Relaxed structures: Pm-3m SrMnO3(100) on Fm-3m MnS(100)

2 cells of SrMnO3(100) on 2 of MnS(100), with [010] along [01-1]; the film is strained by −3.8% and −4.2% in the plane and +3.2% along its normal. The learned potential PET-MAD placed the film on the substrate, for up to three pairs of terminations. DFT then relaxed up to 6 Å on each side of the interface, with the rest of the substrate held and the rest of the film rigid, and the same atoms of each slab alone.

The interface (52 Mn, 72 O, 28 S and 24 Sr atoms), relaxed in r2SCAN+rVV10:
176
Lattice="0 7.261 0 -7.2921 0 0 0 0 53.76" pbc="T T F"
S -5.47 1.75 7.117
S -1.824 1.75 7.117
S -5.47 5.382 7.117
S -1.824 5.382 7.117
Mn -3.648 3.568 7.304
Mn -0.002 3.568 7.304
Mn -3.648 7.199 7.302
Mn -0.002 7.199 7.302
Mn -5.47 1.754 9.736
Mn -1.824 1.754 9.736
Mn -5.47 5.384 9.736
Mn -1.824 5.384 9.736
S -3.646 3.567 9.82
S 0 3.567 9.82
S -3.646 7.198 9.818
S 0 7.198 9.818
S -5.469 1.753 12.392
S -1.823 1.753 12.392
Mn -3.646 3.568 12.392
Mn 0 3.568 12.392
S -5.469 5.383 12.392
S -1.823 5.383 12.392
Mn -3.646 7.199 12.392
Mn 0 7.199 12.392
Mn -5.469 1.768 14.965
Mn -1.823 1.768 14.965
S -3.646 3.584 14.965
S 0 3.584 14.965
Mn -5.469 5.399 14.965
Mn -1.823 5.399 14.965
S -3.646 7.214 14.965
S 0 7.214 14.965
S -5.469 1.784 17.538
S -1.823 1.784 17.538
Mn -3.646 3.599 17.538
Mn 0 3.599 17.538
S -5.469 5.415 17.538
S -1.823 5.415 17.538
Mn -3.646 7.23 17.538
Mn 0 7.23 17.538
Mn -5.467 1.83 20.098
Mn -1.821 1.837 20.077
S -7.28 3.625 20.085
S -3.656 3.626 20.085
Mn -5.467 5.46 20.099
Mn -1.821 5.468 20.077
S -7.278 7.256 20.085
S -3.655 7.256 20.085
S -5.464 1.802 22.579
S -1.821 1.78 22.647
S -5.461 5.433 22.579
S -1.811 5.41 22.647
Mn -7.288 3.604 23.243
Mn -3.641 3.605 23.247
Mn -7.282 7.236 23.247
Mn -3.635 7.235 23.243
O -7.284 1.343 24.948
O -5.905 3.603 24.937
O -3.639 4.973 24.948
O -5.018 7.234 24.937
Mn -5.464 1.776 25.015
Mn -1.819 1.791 25.031
O -3.633 2.224 24.952
O -1.37 3.595 24.962
Mn -5.458 5.407 25.015
Mn -1.811 5.422 25.031
O -7.29 5.854 24.952
O -2.26 7.225 24.962
O -5.46 1.786 27.039
O -1.813 1.784 26.996
O -5.462 5.417 27.038
O -1.817 5.415 26.996
Sr -7.28 3.601 27.076
Sr -3.641 3.601 27.079
Sr -7.281 7.231 27.079
Sr -3.642 7.232 27.076
O -3.635 1.641 28.986
Mn -5.461 1.786 28.985
Mn -1.815 1.786 28.997
O -7.286 1.931 28.986
O -5.315 3.601 28.993
O -1.961 3.601 28.98
O -7.286 5.272 28.986
Mn -5.461 5.417 28.985
Mn -1.815 5.417 28.997
O -3.636 5.562 28.986
O -5.606 7.232 28.993
O -1.669 7.232 28.98
O -5.461 1.786 30.946
O -1.815 1.786 30.946
Sr -7.284 3.602 30.946
Sr -3.638 3.602 30.946
O -5.461 5.417 30.946
O -1.815 5.417 30.946
Sr -7.284 7.232 30.946
Sr -3.638 7.232 30.946
O -7.284 1.786 32.901
Mn -5.461 1.786 32.901
O -3.638 1.786 32.901
Mn -1.815 1.786 32.901
O -5.461 3.602 32.901
O -1.815 3.602 32.901
O -7.284 5.417 32.901
Mn -5.461 5.417 32.901
O -3.638 5.417 32.901
Mn -1.815 5.417 32.901
O -5.461 7.232 32.901
O -1.815 7.232 32.901
O -5.461 1.786 34.857
O -1.815 1.786 34.857
Sr -7.284 3.602 34.857
Sr -3.638 3.602 34.857
O -5.461 5.417 34.857
O -1.815 5.417 34.857
Sr -7.284 7.232 34.857
Sr -3.638 7.232 34.857
O -7.284 1.786 36.812
Mn -5.461 1.786 36.812
O -3.638 1.786 36.812
Mn -1.815 1.786 36.812
O -5.461 3.602 36.812
O -1.815 3.602 36.812
O -7.284 5.417 36.812
Mn -5.461 5.417 36.812
O -3.638 5.417 36.812
Mn -1.815 5.417 36.812
O -5.461 7.232 36.812
O -1.815 7.232 36.812
O -5.461 1.786 38.768
O -1.815 1.786 38.768
Sr -7.284 3.602 38.768
Sr -3.638 3.602 38.768
O -5.461 5.417 38.768
O -1.815 5.417 38.768
Sr -7.284 7.232 38.768
Sr -3.638 7.232 38.768
O -7.284 1.786 40.724
Mn -5.461 1.786 40.724
O -3.638 1.786 40.724
Mn -1.815 1.786 40.724
O -5.461 3.602 40.724
O -1.815 3.602 40.724
O -7.284 5.417 40.724
Mn -5.461 5.417 40.724
O -3.638 5.417 40.724
Mn -1.815 5.417 40.724
O -5.461 7.232 40.724
O -1.815 7.232 40.724
O -5.462 1.787 42.68
O -1.815 1.787 42.68
Sr -7.285 3.602 42.67
Sr -3.639 3.601 42.672
O -5.461 5.418 42.68
O -1.815 5.418 42.68
Sr -7.285 7.232 42.672
Sr -3.639 7.232 42.67
O -7.284 1.787 44.638
O -3.638 1.785 44.639
O -5.46 3.601 44.638
O -1.815 3.601 44.638
O -7.284 5.416 44.639
O -3.638 5.417 44.638
O -5.461 7.232 44.638
O -1.814 7.232 44.638
Mn -5.461 1.786 44.673
Mn -1.815 1.786 44.673
Mn -5.461 5.417 44.673
Mn -1.815 5.417 44.673
Sr -7.283 3.603 46.506
Sr -3.637 3.603 46.506
Sr -7.283 7.234 46.506
Sr -3.637 7.234 46.506
O -5.461 1.786 46.597
O -1.815 1.786 46.597
O -5.461 5.416 46.597
O -1.815 5.416 46.597

The strained slab of Pm-3m SrMnO3(100) alone (24 Mn, 72 O and 24 Sr atoms), relaxed in r2SCAN+rVV10:
120
Lattice="0 7.261 0 -7.2921 0 0 0 0 35.84" pbc="T T F"
O -7.282 1.633 7.208
O -3.639 1.948 7.208
O -5.617 3.607 7.201
O -1.658 3.605 7.201
O -3.636 5.264 7.208
O -7.285 5.579 7.208
O -5.304 7.235 7.201
O -1.971 7.238 7.201
Mn -5.461 1.791 7.332
Mn -1.815 1.791 7.332
Mn -5.461 5.421 7.332
Mn -1.815 5.421 7.332
Sr -7.283 3.606 9.088
Sr -3.638 3.606 9.094
Sr -7.283 7.236 9.094
Sr -3.637 7.236 9.088
O -5.46 1.79 9.18
O -1.814 1.79 9.18
O -5.46 5.421 9.18
O -1.814 5.421 9.18
O -3.637 1.56 11.135
O -7.283 2.02 11.135
O -5.229 3.605 11.136
O -2.045 3.605 11.136
O -7.283 5.19 11.135
O -3.638 5.65 11.135
O -5.691 7.236 11.136
O -1.583 7.235 11.136
Mn -5.46 1.79 11.153
Mn -1.814 1.79 11.153
Mn -5.46 5.42 11.153
Mn -1.814 5.42 11.153
O -5.46 1.789 13.093
O -1.814 1.789 13.093
Sr -7.283 3.604 13.093
Sr -3.637 3.604 13.093
O -5.46 5.419 13.093
O -1.814 5.419 13.093
Sr -7.283 7.235 13.093
Sr -3.637 7.235 13.093
O -7.283 1.789 15.049
Mn -5.46 1.789 15.049
O -3.637 1.789 15.049
Mn -1.814 1.789 15.049
O -5.46 3.604 15.049
O -1.814 3.604 15.049
O -7.283 5.419 15.049
Mn -5.46 5.419 15.049
O -3.637 5.419 15.049
Mn -1.814 5.419 15.049
O -5.46 7.235 15.049
O -1.814 7.235 15.049
O -5.46 1.789 17.004
O -1.814 1.789 17.004
Sr -7.283 3.604 17.004
Sr -3.637 3.604 17.004
O -5.46 5.419 17.004
O -1.814 5.419 17.004
Sr -7.283 7.235 17.004
Sr -3.637 7.235 17.004
O -7.283 1.789 18.96
Mn -5.46 1.789 18.96
O -3.637 1.789 18.96
Mn -1.814 1.789 18.96
O -5.46 3.604 18.96
O -1.814 3.604 18.96
O -7.283 5.419 18.96
Mn -5.46 5.419 18.96
O -3.637 5.419 18.96
Mn -1.814 5.419 18.96
O -5.46 7.235 18.96
O -1.814 7.235 18.96
O -5.46 1.789 20.915
O -1.814 1.789 20.915
Sr -7.283 3.604 20.915
Sr -3.637 3.604 20.915
O -5.46 5.419 20.915
O -1.814 5.419 20.915
Sr -7.283 7.235 20.915
Sr -3.637 7.235 20.915
O -7.283 1.789 22.871
Mn -5.46 1.789 22.871
O -3.637 1.789 22.871
Mn -1.814 1.789 22.871
O -5.46 3.604 22.871
O -1.814 3.604 22.871
O -7.283 5.419 22.871
Mn -5.46 5.419 22.871
O -3.637 5.419 22.871
Mn -1.814 5.419 22.871
O -5.46 7.235 22.871
O -1.814 7.235 22.871
O -5.461 1.79 24.827
O -1.814 1.79 24.828
Sr -7.284 3.604 24.818
Sr -3.638 3.604 24.819
O -5.46 5.42 24.828
O -1.815 5.42 24.827
Sr -7.284 7.234 24.819
Sr -3.638 7.235 24.818
O -7.283 1.789 26.786
Mn -5.46 1.789 26.82
O -3.637 1.788 26.786
Mn -1.815 1.789 26.82
O -5.459 3.604 26.785
O -1.814 3.604 26.785
O -7.283 5.418 26.786
Mn -5.461 5.419 26.82
O -3.637 5.42 26.786
Mn -1.814 5.42 26.82
O -5.46 7.234 26.785
O -1.813 7.234 26.785
O -5.46 1.788 28.744
O -1.814 1.788 28.745
Sr -7.282 3.606 28.653
Sr -3.636 3.606 28.654
O -5.46 5.419 28.745
O -1.814 5.419 28.744
Sr -7.282 7.236 28.654
Sr -3.636 7.236 28.653

The interface (52 Mn, 72 O, 28 S and 24 Sr atoms), relaxed in r2SCAN+rVV10:
176
Lattice="0 7.261 0 -7.2921 0 0 0 0 53.76" pbc="T T F"
S -5.47 1.75 6.99
S -1.824 1.75 6.99
S -5.47 5.382 6.99
S -1.824 5.382 6.99
Mn -3.648 3.568 7.178
Mn -0.002 3.568 7.178
Mn -3.648 7.199 7.175
Mn -0.002 7.199 7.175
Mn -5.47 1.754 9.61
Mn -1.824 1.754 9.61
Mn -5.47 5.384 9.609
Mn -1.824 5.384 9.609
S -3.646 3.567 9.694
S 0 3.567 9.694
S -3.646 7.198 9.692
S 0 7.198 9.692
S -5.469 1.753 12.266
S -1.823 1.753 12.266
Mn -3.646 3.568 12.266
Mn 0 3.568 12.266
S -5.469 5.383 12.266
S -1.823 5.383 12.266
Mn -3.646 7.199 12.266
Mn 0 7.199 12.266
Mn -5.469 1.768 14.839
Mn -1.823 1.768 14.839
S -3.646 3.584 14.839
S 0 3.584 14.839
Mn -5.469 5.399 14.839
Mn -1.823 5.399 14.839
S -3.646 7.214 14.839
S 0 7.214 14.839
S -5.469 1.784 17.411
S -1.823 1.784 17.411
Mn -3.646 3.599 17.411
Mn 0 3.599 17.411
S -5.469 5.415 17.411
S -1.823 5.415 17.411
Mn -3.646 7.23 17.411
Mn 0 7.23 17.411
Mn -5.454 1.817 19.958
Mn -1.837 1.817 19.958
S -7.291 3.61 20.012
S -3.646 3.608 20.01
Mn -5.447 5.425 19.955
Mn -1.844 5.425 19.955
S -3.645 7.239 20.012
S 0.001 7.242 19.988
S -5.462 1.793 22.486
S -1.825 1.793 22.486
S -5.465 5.425 22.484
S -1.823 5.425 22.484
Mn -7.29 7.255 22.535
Mn -7.289 3.619 22.758
Mn -3.643 3.618 22.862
Mn -3.643 7.245 22.855
O -3.643 3.607 24.964
O -3.643 7.237 24.979
O -7.289 3.607 25.071
O -7.289 7.238 25.151
Sr -5.475 1.785 25.309
Sr -1.81 1.785 25.309
Sr -5.475 5.428 25.308
Sr -1.81 5.428 25.308
O -7.288 1.794 27.112
O -3.643 1.791 27.068
Mn -7.289 3.606 27.078
O -5.465 3.607 27.083
Mn -3.643 3.606 27.095
O -1.821 3.605 27.083
O -7.289 5.419 27.112
O -3.642 5.421 27.068
Mn -7.289 7.237 27.071
O -5.462 7.236 27.101
Mn -3.643 7.236 27.099
O -1.823 7.237 27.101
Sr -5.471 1.788 29.088
Sr -1.814 1.788 29.088
O -7.289 3.606 29.052
O -3.643 3.606 29.057
Sr -5.471 5.423 29.088
Sr -1.814 5.423 29.088
O -7.289 7.236 29.074
O -3.643 7.236 29.06
O -7.289 1.79 31.007
O -3.643 1.79 31.007
Mn -7.289 3.606 31.007
O -5.466 3.606 31.007
Mn -3.643 3.606 31.007
O -1.82 3.606 31.007
O -7.289 5.421 31.007
O -3.643 5.421 31.007
Mn -7.289 7.236 31.007
O -5.466 7.236 31.007
Mn -3.643 7.236 31.007
O -1.82 7.236 31.007
Sr -5.466 1.79 32.962
Sr -1.82 1.79 32.962
O -7.289 3.606 32.962
O -3.643 3.606 32.962
Sr -5.466 5.421 32.962
Sr -1.82 5.421 32.962
O -7.289 7.236 32.962
O -3.643 7.236 32.962
O -7.289 1.79 34.918
O -3.643 1.79 34.918
Mn -7.289 3.606 34.918
O -5.466 3.606 34.918
Mn -3.643 3.606 34.918
O -1.82 3.606 34.918
O -7.289 5.421 34.918
O -3.643 5.421 34.918
Mn -7.289 7.236 34.918
O -5.466 7.236 34.918
Mn -3.643 7.236 34.918
O -1.82 7.236 34.918
Sr -5.466 1.79 36.874
Sr -1.82 1.79 36.874
O -7.289 3.606 36.874
O -3.643 3.606 36.874
Sr -5.466 5.421 36.874
Sr -1.82 5.421 36.874
O -7.289 7.236 36.874
O -3.643 7.236 36.874
O -7.289 1.79 38.829
O -3.643 1.79 38.829
Mn -7.289 3.606 38.829
O -5.466 3.606 38.829
Mn -3.643 3.606 38.829
O -1.82 3.606 38.829
O -7.289 5.421 38.829
O -3.643 5.421 38.829
Mn -7.289 7.236 38.829
O -5.466 7.236 38.829
Mn -3.643 7.236 38.829
O -1.82 7.236 38.829
Sr -5.466 1.79 40.785
Sr -1.82 1.79 40.785
O -7.289 3.606 40.785
O -3.643 3.606 40.785
Sr -5.466 5.421 40.785
Sr -1.82 5.421 40.785
O -7.289 7.236 40.785
O -3.643 7.236 40.785
O -3.629 1.79 42.743
O -0.009 1.79 42.745
Mn -7.289 3.606 42.734
O -5.466 3.592 42.741
Mn -3.644 3.606 42.734
O -1.82 3.619 42.743
O -7.275 5.421 42.743
O -3.655 5.421 42.745
Mn -7.29 7.236 42.734
O -5.466 7.249 42.743
Mn -3.643 7.237 42.734
O -1.82 7.223 42.741
Sr -5.467 1.791 44.73
Sr -1.819 1.792 44.743
O -7.287 3.607 44.706
O -3.644 3.604 44.706
Sr -5.465 5.422 44.743
Sr -1.821 5.421 44.73
O -7.29 7.235 44.706
O -3.641 7.238 44.706
Mn -7.288 3.607 46.617
Mn -3.643 3.606 46.617
Mn -7.289 7.236 46.617
Mn -3.642 7.237 46.617
O -5.464 0.249 46.721
O -0.275 1.79 46.746
O -5.465 3.328 46.728
O -1.818 3.879 46.721
O -3.921 5.42 46.746
O -1.819 6.959 46.728
O -3.361 1.791 46.75
O -7.007 5.421 46.75

The strained slab of Pm-3m SrMnO3(100) alone (24 Mn, 72 O and 24 Sr atoms), relaxed in r2SCAN+rVV10:
120
Lattice="0 7.261 0 -7.2921 0 0 0 0 35.84" pbc="T T F"
O -7.288 3.604 7.113
O -3.642 3.604 7.113
O -7.288 7.234 7.113
O -3.642 7.234 7.113
Sr -5.465 1.789 7.216
Sr -1.819 1.788 7.219
Sr -5.465 5.42 7.219
Sr -1.819 5.419 7.216
Mn -7.288 3.604 9.047
Mn -3.642 3.604 9.047
Mn -7.288 7.234 9.047
Mn -3.643 7.234 9.047
O -5.465 0.197 9.064
O -3.417 1.788 9.065
O -0.221 1.789 9.065
O -5.465 3.38 9.064
O -1.819 3.828 9.064
O -7.063 5.419 9.065
O -3.867 5.419 9.065
O -1.819 7.01 9.064
O -7.288 3.604 11.047
O -3.642 3.604 11.047
O -7.288 7.234 11.047
O -3.642 7.234 11.047
Sr -5.465 1.789 11.086
Sr -1.819 1.789 11.085
Sr -5.465 5.419 11.085
Sr -1.819 5.419 11.086
O -7.288 1.789 13
O -3.642 1.789 13
Mn -7.288 3.604 13
O -5.465 3.604 13
Mn -3.642 3.604 13
O -1.819 3.604 13
O -7.288 5.419 13
O -3.642 5.419 13
Mn -7.288 7.234 13
O -5.465 7.234 13
Mn -3.642 7.234 13
O -1.819 7.234 13
Sr -5.465 1.789 14.956
Sr -1.819 1.789 14.956
O -7.288 3.604 14.956
O -3.642 3.604 14.956
Sr -5.465 5.419 14.956
Sr -1.819 5.419 14.956
O -7.288 7.234 14.956
O -3.642 7.234 14.956
O -7.288 1.789 16.911
O -3.642 1.789 16.911
Mn -7.288 3.604 16.911
O -5.465 3.604 16.911
Mn -3.642 3.604 16.911
O -1.819 3.604 16.911
O -7.288 5.419 16.911
O -3.642 5.419 16.911
Mn -7.288 7.234 16.911
O -5.465 7.234 16.911
Mn -3.642 7.234 16.911
O -1.819 7.234 16.911
Sr -5.465 1.789 18.867
Sr -1.819 1.789 18.867
O -7.288 3.604 18.867
O -3.642 3.604 18.867
Sr -5.465 5.419 18.867
Sr -1.819 5.419 18.867
O -7.288 7.234 18.867
O -3.642 7.234 18.867
O -7.288 1.789 20.823
O -3.642 1.789 20.823
Mn -7.288 3.604 20.823
O -5.465 3.604 20.823
Mn -3.642 3.604 20.823
O -1.819 3.604 20.823
O -7.288 5.419 20.823
O -3.642 5.419 20.823
Mn -7.288 7.234 20.823
O -5.465 7.234 20.823
Mn -3.642 7.234 20.823
O -1.819 7.234 20.823
Sr -5.465 1.789 22.778
Sr -1.819 1.789 22.778
O -7.288 3.604 22.778
O -3.642 3.604 22.778
Sr -5.465 5.419 22.778
Sr -1.819 5.419 22.778
O -7.288 7.234 22.778
O -3.642 7.234 22.778
O -3.628 1.789 24.736
O -0.009 1.789 24.738
Mn -7.289 3.604 24.728
O -5.465 3.591 24.734
Mn -3.643 3.604 24.727
O -1.819 3.617 24.736
O -7.274 5.419 24.736
O -3.654 5.419 24.738
Mn -7.289 7.234 24.727
O -5.465 7.247 24.736
Mn -3.643 7.235 24.728
O -1.819 7.221 24.734
Sr -5.466 1.789 26.723
Sr -1.819 1.79 26.736
O -7.286 3.606 26.699
O -3.644 3.603 26.699
Sr -5.465 5.421 26.736
Sr -1.82 5.42 26.723
O -7.29 7.233 26.699
O -3.64 7.236 26.699
Mn -7.287 3.605 28.611
Mn -3.642 3.604 28.61
Mn -7.288 7.234 28.61
Mn -3.641 7.236 28.611
O -5.463 0.247 28.714
O -3.36 1.789 28.744
O -0.274 1.788 28.739
O -5.464 3.327 28.721
O -1.817 3.878 28.714
O -7.006 5.42 28.744
O -3.92 5.419 28.739
O -1.818 6.957 28.721
